Relaxed structures: P4/nmm InBi(001) on Pm-3n W(100)

1 cell of InBi(001) on 1 of W(100), with [010] along [010]; the film is strained by +3.5% and +3.5% in the plane and −7.5% along its normal. The learned potential PET-MAD placed the film on the substrate, for up to three pairs of terminations. DFT then relaxed up to 6 Å on each side of the interface, with the rest of the substrate held and the rest of the film rigid, and the same atoms of each slab alone.

The interface (6 Bi, 6 In and 20 W atoms), relaxed in r2SCAN+rVV10:
32
Lattice="5.037 0 0 0 5.037 0 0 0 40.32" pbc="T T F"
W 5.032 2.516 6.842
W 0.002 0 7.805
W 2.521 1.248 8.045
W 2.522 3.786 8.046
W 0 2.517 9.221
W 1.252 0 10.471
W 2.519 2.519 10.493
W 3.79 5.035 10.471
W 0.001 2.517 11.758
W 0 0 12.997
W 2.519 1.259 12.997
W 2.519 3.778 12.997
W 5.025 2.519 14.313
W 1.258 0.001 15.511
W 3.796 0.001 15.497
W 2.492 2.519 15.476
W 4.997 2.519 16.906
W 2.51 1.266 17.842
W 2.512 3.771 17.845
W 5.011 0 18.123
Bi 0.698 2.518 19.846
In 3.2 0.002 20.366
In 4.546 2.53 22.916
Bi 2.879 0.012 23.175
Bi 1.279 2.529 25.368
In 1.276 0.009 27.186
In 3.796 2.529 27.181
Bi 3.797 0.011 29.003
Bi 1.28 2.529 30.19
In 1.288 0.012 32.008
In 3.8 2.535 32.005
Bi 3.804 0.017 33.71

The strained slab of P4/nmm InBi(001) alone (6 Bi and 6 In atoms), relaxed in r2SCAN+rVV10:
12
Lattice="5.037 0 0 0 5.037 0 0 0 26.88" pbc="T T F"
Bi 0.685 2.543 6.786
In 0.685 0.024 8.53
In 3.204 2.543 8.53
Bi 3.203 0.024 10.409
Bi 0.684 2.542 11.622
In 0.681 0.022 13.44
In 3.201 2.542 13.435
Bi 3.202 0.024 15.257
Bi 0.685 2.542 16.444
In 0.693 0.025 18.262
In 3.205 2.548 18.259
Bi 3.209 0.031 19.964

The interface (6 Bi, 6 In and 20 W atoms), relaxed in r2SCAN+rVV10:
32
Lattice="5.037 0 0 0 5.037 0 0 0 40.32" pbc="T T F"
W 2.52 2.518 7.185
W 3.787 0.003 7.306
W 1.271 5.031 7.309
W 0 2.517 8.169
W 0.002 0 9.643
W 2.518 1.267 9.637
W 2.521 3.767 9.636
W 0.001 2.519 10.81
W 1.259 0 12.112
W 3.778 0 12.112
W 2.519 2.519 12.112
W 0 2.514 13.348
W 2.518 3.759 14.645
W 5.036 5.025 14.614
W 2.517 1.26 14.654
W 5.036 2.507 15.88
W 1.24 5.004 17.089
W 3.795 5.003 17.09
W 2.517 2.556 17.23
W 5.035 2.542 18.327
Bi 2.517 0.983 19.631
In 5.035 2.551 21.238
In 2.517 3.983 22.17
Bi 5.035 0.358 23.261
Bi 2.516 2.237 24.865
In 5.034 2.237 26.678
In 2.513 4.754 26.683
Bi 5.034 4.756 28.5
Bi 2.517 2.237 29.687
In 0 2.243 31.502
In 2.525 4.757 31.505
Bi 0.004 4.763 33.207
